Relaxed structures: SrH4O2I2

One point defect at a time was put into SrH4O2I2: H vacancy; O interstitial; Cu interstitial. The perfect cell has 27 atoms. Its lattice was held, and the atoms relaxed.

SrH4O2I2 (C2/m), relaxed in HSE06:
{"group": "C2/m", "cell": {"a": 10.798, "b": 9.921, "c": 4.837, "beta": 115.48}, "sites": [["H", "8j", 0.0789, 0.3101, 0.0828], ["I", "4i", 0.2323, 0, 0.7226], ["O", "4g", 0, 0.2507, 0], ["Sr", "2a", 0, 0, 0]]}

SrH4O2I2 (C2/m), relaxed in PBEsol:
{"group": "C2/m", "cell": {"a": 10.647, "b": 9.679, "c": 4.768, "beta": 115.77}, "sites": [["H", "8j", 0.0815, 0.3155, 0.0844], ["I", "4i", 0.2346, 0, 0.7274], ["O", "4g", 0, 0.2531, 0], ["Sr", "2a", 0, 0, 0]]}

SrH4O2I2 (C2/m), relaxed in r2SCAN:
{"group": "C2/m", "cell": {"a": 10.78, "b": 9.875, "c": 4.781, "beta": 114.99}, "sites": [["H", "8j", 0.0787, 0.311, 0.0827], ["I", "4i", 0.2339, 0, 0.7222], ["O", "4g", 0, 0.251, 0], ["Sr", "2a", 0, 0, 0]]}

A neutral H vacancy in SrH4O2I2 (C2/m), 27-atom cell, spin-polarized, relaxed in HSE06:
26
Lattice="-8.956 0 -3.8533 0 -9.9211 0 -7.2133 4.9606 4.7938" pbc="T T T"
I -2.412 -5.055 -0.996
I -7.734 -0.089 -0.848
I -13.273 -4.885 -0.495
H -0.734 -6.921 -0.302
H -6.099 -8.155 -0.031
H -6.114 -1.967 -0.027
Sr -0.076 -0.115 -0.022
O -5.43 -7.549 0.324
Sr -5.455 -5.079 0.27
H -11.553 -2.692 0.271
O -5.497 -2.585 0.396
H -10.985 -6.472 0.523
O -10.809 -2.182 0.618
H -4.726 -8.122 0.668
Sr -10.649 0.388 0.675
H -4.814 -2.027 0.794
O -10.348 2.782 0.81
H -10.173 -2.842 0.914
H -15.436 -2.021 1.096
H -15.464 1.806 1.2
I -3.019 -0.007 1.461
I -8.69 -5.402 1.569
I -13.737 0.006 1.949
H -7.932 1.768 4.464
O -7.229 -2.58 4.697
O -7.227 2.376 4.738

A neutral H vacancy in SrH4O2I2 (C2/m), 27-atom cell, spin-polarized, relaxed in PBEsol:
26
Lattice="-8.8187 0 -3.7671 0 -9.679 0 -7.1227 4.8395 4.7339" pbc="T T T"
I -2.373 -4.916 -0.951
I -7.611 -0.072 -0.803
I -13.022 -4.752 -0.416
H -0.743 -6.689 -0.313
H -6.038 -7.995 0.012
H -6.05 -1.851 -0.013
Sr -5.388 -4.938 0.299
H -11.404 -2.71 0.293
O -5.359 -7.376 0.379
O -5.404 -2.481 0.393
H -10.905 -6.289 0.511
O -10.646 -2.183 0.635
H -4.638 -7.966 0.713
Sr -10.514 0.353 0.687
H -4.696 -1.904 0.767
O -10.245 2.723 0.806
H -9.997 -2.857 0.928
H -15.2 -1.902 1.143
H -15.203 1.717 1.211
I -2.997 -0.039 1.421
I -8.594 -5.223 1.544
I -13.569 -0.032 1.936
H -7.84 1.685 4.401
O -7.134 -2.479 4.637
O -7.114 2.305 4.66
Sr -7.188 4.742 4.693

A neutral H vacancy in SrH4O2I2 (C2/m), 27-atom cell, spin-polarized, relaxed in r2SCAN:
26
Lattice="-8.9712 0 -3.8766 0 -9.875 0 -7.1766 4.9375 4.7092" pbc="T T T"
I -2.403 -5.032 -1.01
I -7.718 -0.09 -0.893
I -13.226 -4.854 -0.569
H -0.73 -6.877 -0.301
H -6.096 -8.128 -0.054
H -6.105 -1.946 -0.059
Sr -0.073 -0.113 -0.03
Sr -5.452 -5.054 0.241
H -11.536 -2.688 0.198
O -5.426 -7.519 0.303
H -10.988 -6.418 0.438
O -5.49 -2.569 0.366
O -10.791 -2.174 0.545
H -4.721 -8.095 0.646
Sr -10.649 0.384 0.597
O -10.364 2.774 0.725
H -10.153 -2.835 0.844
H -4.806 -2.01 0.768
H -15.406 -2.007 0.982
H -15.437 1.787 1.091
I -3.027 -0.023 1.427
I -8.674 -5.35 1.512
I -13.736 -0.012 1.853
H -7.886 1.75 4.364
O -7.189 -2.565 4.608
O -7.182 2.361 4.643

A neutral O interstitial in SrH4O2I2 (C2/m), 27-atom cell, relaxed in HSE06:
28
Lattice="-8.956 0 -3.8533 0 -9.9211 0 -7.2133 4.9606 4.7938" pbc="T T T"
H -8.374 -6.811 -3.578
H -8.374 -3.11 -3.578
I -6.795 -4.961 -2.638
O -7.823 0 -1.788
I -13.006 -4.961 -0.532
I -7.818 0 0.105
H -11.439 -3.109 0.283
H -11.439 3.109 0.283
H -6.033 -8.027 0.351
O -5.274 -7.431 0.408
Sr -5.387 -4.961 0.351
O -5.274 -2.491 0.408
H -6.033 -1.894 0.351
O -10.812 -2.459 0.639
O -10.812 2.459 0.639
H -4.526 -8.001 0.65
H -4.526 -1.92 0.65
Sr -11.137 0 0.659
Sr -15.997 -4.961 0.961
H -10.078 -2.987 0.987
H -10.078 2.987 0.987
I -2.937 0 1.343
I -8.386 -4.961 1.688
I -9.643 0 3.604
H -7.956 -1.923 4.291
H -7.956 1.923 4.291
O -7.233 -2.469 4.629
O -7.233 2.469 4.629

A neutral O interstitial in SrH4O2I2 (C2/m), 27-atom cell, relaxed in PBEsol:
28
Lattice="-8.8187 0 -3.7671 0 -9.679 0 -7.1227 4.8395 4.7339" pbc="T T T"
I -6.735 -4.839 -2.582
O -7.682 0 -1.667
I -12.77 -4.84 -0.489
I -7.765 0 0.245
H -11.262 -3.085 0.294
H -11.262 3.085 0.294
Sr -5.305 -4.84 0.35
O -5.239 -7.277 0.45
O -5.239 -2.402 0.45
H -6.028 -1.813 0.462
H -6.028 1.813 0.462
O -10.628 -2.41 0.646
Sr -11.033 0 0.627
O -10.628 2.41 0.646
H -4.479 -7.877 0.657
H -4.479 -1.802 0.657
Sr -15.713 -4.84 1.017
H -9.874 -2.943 0.997
H -9.874 2.943 0.997
H -15.351 -1.749 1.21
I -2.894 0 1.24
H -15.351 1.749 1.21
I -8.271 -4.839 1.685
I -9.487 0 3.53
H -7.871 -1.849 4.178
H -7.871 1.849 4.178
O -7.127 -2.394 4.525
O -7.127 2.394 4.525

A neutral O interstitial in SrH4O2I2 (C2/m), 27-atom cell, relaxed in r2SCAN:
28
Lattice="-8.9712 0 -3.8766 0 -9.875 0 -7.1766 4.9375 4.7092" pbc="T T T"
I -6.86 -4.938 -2.646
O -7.773 0 -1.785
I -12.954 -4.938 -0.628
I -7.84 0 0.123
H -11.388 -3.108 0.201
H -11.388 3.108 0.201
Sr -5.412 -4.938 0.32
O -5.282 -7.403 0.377
O -5.282 -2.472 0.377
H -6.041 -1.868 0.35
H -6.041 1.868 0.35
H -4.525 -7.968 0.61
O -10.776 -2.443 0.565
H -4.525 -1.907 0.61
Sr -11.153 0 0.583
O -10.776 2.443 0.565
Sr -15.929 -4.938 0.878
H -10.04 -2.962 0.93
H -10.04 2.962 0.93
H -15.588 -1.82 1.073
H -15.588 1.82 1.073
I -2.917 0 1.295
I -8.395 -4.938 1.674
I -9.62 0 3.523
H -7.933 -1.942 4.16
H -7.933 1.942 4.16
O -7.191 -2.463 4.503
O -7.191 2.463 4.503
